Relaxed structures from a DFT study of a free-standing (010) film of 6 cation layers cut from antipolar orthorhombic (Pbca) ZrO2; indexed on a 10.1 × 5.3 × 5.1 Å cell, with 2 × (O replaced by NH) on each face per 51 Å² cell

They can include metastable forms, forms that only their symmetry keeps from distorting, and reference structures, such as a clean host or a free molecule. Many lattices were held, and may come from another functional. Learned potentials proposed many of the starting structures, and made any amorphous part.

A film (4 H, 4 N, 44 O and 24 Zr atoms), relaxed in r2SCAN+rVV10:
76
Lattice="5.0853 0 0 0 10.0684 0 0 0 31.3" pbc="T T F"
H 2.323 4.825 7.008
H 3.309 5.99 7.609
N 2.638 5.265 7.868
O 2.411 9.778 8.016
O 2.079 2.593 8.112
O 5.011 7.49 8.185
Zr 3.736 8.78 9.054
Zr 1.424 1.1 9.161
Zr 1.053 6.239 9.245
Zr 3.342 3.627 9.306
O 4.568 1.964 9.571
O 2.75 7.309 9.913
N 4.915 4.841 10.134
O 0.045 9.767 10.323
O 2.558 9.941 10.532
O 2.349 4.926 10.558
O 2.159 2.365 10.757
O 0.384 7.246 11.024
Zr 3.9 1.099 11.488
Zr 3.752 6.152 11.511
Zr 1.131 3.922 11.874
Zr 1.325 8.837 11.867
O 4.408 2.903 12.307
O 3.136 7.925 12.447
O 0.083 0.192 12.891
O 2.459 5.251 13.008
O 2.626 0.261 13.114
O 5.001 5.255 13.075
O 1.85 2.88 13.584
O 0.634 7.938 13.697
Zr 3.734 3.842 14.148
Zr 3.835 8.891 14.164
Zr 1.283 1.137 14.505
Zr 1.248 6.188 14.532
O 4.423 2.09 14.944
O 3.154 7.159 15.049
O 5.05 4.8 15.589
O 2.543 9.811 15.611
O 2.518 4.776 15.688
O 0.012 9.834 15.71
O 1.907 2.125 16.25
O 0.638 7.124 16.354
Zr 3.813 1.154 16.767
Zr 3.778 6.172 16.794
Zr 1.227 3.857 17.135
Zr 1.328 8.877 17.151
O 4.427 2.904 17.602
O 3.211 7.914 17.715
O 0.061 0.221 18.223
O 2.435 5.296 18.185
O 2.603 0.217 18.291
O 4.978 5.227 18.408
O 1.925 2.892 18.853
O 0.652 7.937 18.991
Zr 3.736 3.804 19.432
Zr 3.93 8.957 19.425
Zr 1.309 1.117 19.788
Zr 1.159 6.134 19.812
O 4.676 2.211 20.275
O 2.902 7.4 20.541
O 2.712 9.961 20.741
O 2.502 4.907 20.767
O 5.014 4.733 20.977
N 0.146 9.876 21.165
O 2.309 2.275 21.388
O 0.493 6.997 21.728
Zr 1.719 8.661 21.994
Zr 4.006 1.204 22.054
Zr 3.634 6.135 22.138
Zr 1.323 3.747 22.246
O 0.048 2.456 23.114
O 2.982 7.628 23.187
O 2.649 4.744 23.283
N 2.421 0.231 23.431
H 1.75 0.956 23.69
H 2.736 9.859 24.292

A film (4 H, 4 N, 44 O and 24 Zr atoms), relaxed in r2SCAN+rVV10:
76
Lattice="5.0853 0 0 0 10.0684 0 0 0 31.4" pbc="T T F"
H 4.782 5.365 6.975
H 0.68 4.153 7.518
N 5.079 4.861 7.806
O 2.64 10.033 8.153
O 0.164 7.756 8.332
O 2.111 2.881 8.409
Zr 3.76 3.766 9.219
Zr 3.819 8.847 9.193
Zr 1.552 1.21 9.354
Zr 0.987 6.287 9.412
O 4.614 2.06 9.699
O 2.84 7.198 9.799
O 2.427 4.86 10.452
N 4.984 4.876 10.529
O 0.109 9.911 10.459
O 2.621 9.885 10.662
O 2.107 2.241 11.075
O 0.34 7.353 11.076
Zr 3.717 6.14 11.629
Zr 3.896 1.139 11.667
Zr 1.176 3.918 11.949
Zr 1.308 8.909 12.019
O 4.454 2.901 12.482
O 3.113 7.944 12.525
O 2.433 5.255 13.046
O 0.06 0.206 13.064
O 2.611 0.269 13.247
O 4.976 5.283 13.242
O 1.867 2.914 13.78
O 0.62 7.94 13.802
Zr 3.743 3.85 14.28
Zr 3.821 8.885 14.293
Zr 1.276 1.174 14.65
Zr 1.218 6.183 14.656
O 4.426 2.109 15.101
O 3.143 7.154 15.152
O 5.034 4.803 15.746
O 2.531 9.819 15.738
O 2.5 4.794 15.805
O 5.08 9.835 15.841
O 1.898 2.122 16.413
O 0.619 7.136 16.461
Zr 3.803 1.154 16.906
Zr 3.759 6.177 16.921
Zr 1.213 3.861 17.269
Zr 1.311 8.884 17.277
O 4.416 2.905 17.745
O 3.196 7.921 17.834
O 2.418 5.3 18.311
O 0.047 0.224 18.358
O 2.588 0.217 18.425
O 4.959 5.236 18.541
O 1.908 2.902 18.997
O 0.634 7.936 19.111
Zr 3.723 3.807 19.564
Zr 3.915 8.958 19.556
Zr 1.294 1.122 19.921
Zr 1.142 6.137 19.944
O 4.661 2.216 20.412
O 2.884 7.404 20.67
O 2.485 4.911 20.898
O 2.697 9.964 20.874
O 4.998 4.737 21.111
N 0.131 9.877 21.293
O 2.294 2.275 21.525
O 0.475 7.003 21.855
Zr 1.703 8.665 22.125
Zr 3.991 1.206 22.186
Zr 3.617 6.137 22.266
Zr 1.307 3.748 22.378
O 0.032 2.458 23.247
O 2.965 7.63 23.318
O 2.633 4.747 23.413
N 2.405 0.232 23.564
H 1.736 0.958 23.824
H 2.719 9.859 24.425

A film (4 H, 4 N, 44 O and 24 Zr atoms), relaxed in r2SCAN+rVV10:
76
Lattice="5.0853 0 0 0 10.0684 0 0 0 31.4" pbc="T T F"
H 2.348 4.826 7.019
H 3.33 5.997 7.618
N 2.662 5.27 7.879
O 2.435 9.786 8.029
O 2.104 2.6 8.127
O 5.034 7.498 8.192
Zr 3.76 8.787 9.067
Zr 1.449 1.107 9.175
Zr 3.364 3.636 9.321
Zr 1.074 6.245 9.253
O 4.594 1.977 9.592
O 2.771 7.314 9.915
N 4.937 4.848 10.15
O 0.068 9.777 10.332
O 2.582 9.951 10.544
O 2.37 4.936 10.57
O 2.183 2.374 10.776
O 0.404 7.257 11.025
Zr 3.925 1.108 11.502
Zr 3.773 6.163 11.522
Zr 1.152 3.929 11.886
Zr 1.343 8.847 11.876
O 4.433 2.907 12.336
O 3.159 7.942 12.44
O 0.109 0.208 12.904
O 2.479 5.255 13.018
O 2.648 0.271 13.133
O 5.02 5.264 13.085
O 1.871 2.894 13.614
O 0.651 7.94 13.692
Zr 3.757 3.857 14.166
Zr 3.854 8.895 14.172
Zr 1.309 1.148 14.523
Zr 1.265 6.19 14.538
O 4.446 2.112 14.989
O 3.17 7.155 15.023
O 5.076 4.798 15.603
O 2.566 9.836 15.637
O 2.538 4.79 15.721
O 0.031 9.839 15.684
O 1.916 2.124 16.304
O 0.635 7.148 16.332
Zr 3.85 1.152 16.782
Zr 3.797 6.213 16.797
Zr 1.244 3.856 17.163
Zr 1.318 8.889 17.156
O 3.19 7.957 17.639
O 4.443 2.9 17.673
O 0.092 0.255 18.18
O 2.467 5.304 18.221
O 2.63 0.234 18.4
O 5.015 5.24 18.363
O 0.599 7.922 18.939
O 1.943 2.935 18.955
Zr 3.763 3.878 19.441
Zr 3.887 8.969 19.472
Zr 1.362 1.107 19.834
Zr 1.191 6.18 19.763
O 2.97 7.284 20.32
O 4.755 2.347 20.455
N 0.086 9.897 20.839
O 2.455 4.878 20.868
O 4.967 4.904 20.916
O 2.652 9.891 21.031
O 2.166 2.121 21.679
O 0.4 7.114 21.77
Zr 3.557 6.361 22.041
Zr 4.106 1.13 22.105
Zr 1.112 3.705 22.141
Zr 1.218 8.894 22.304
O 4.725 2.863 23.093
O 2.838 7.838 23.062
O 0.099 10.061 23.41
N 2.528 4.828 23.495
H 3.224 4.101 23.717
H 2.243 5.238 24.381
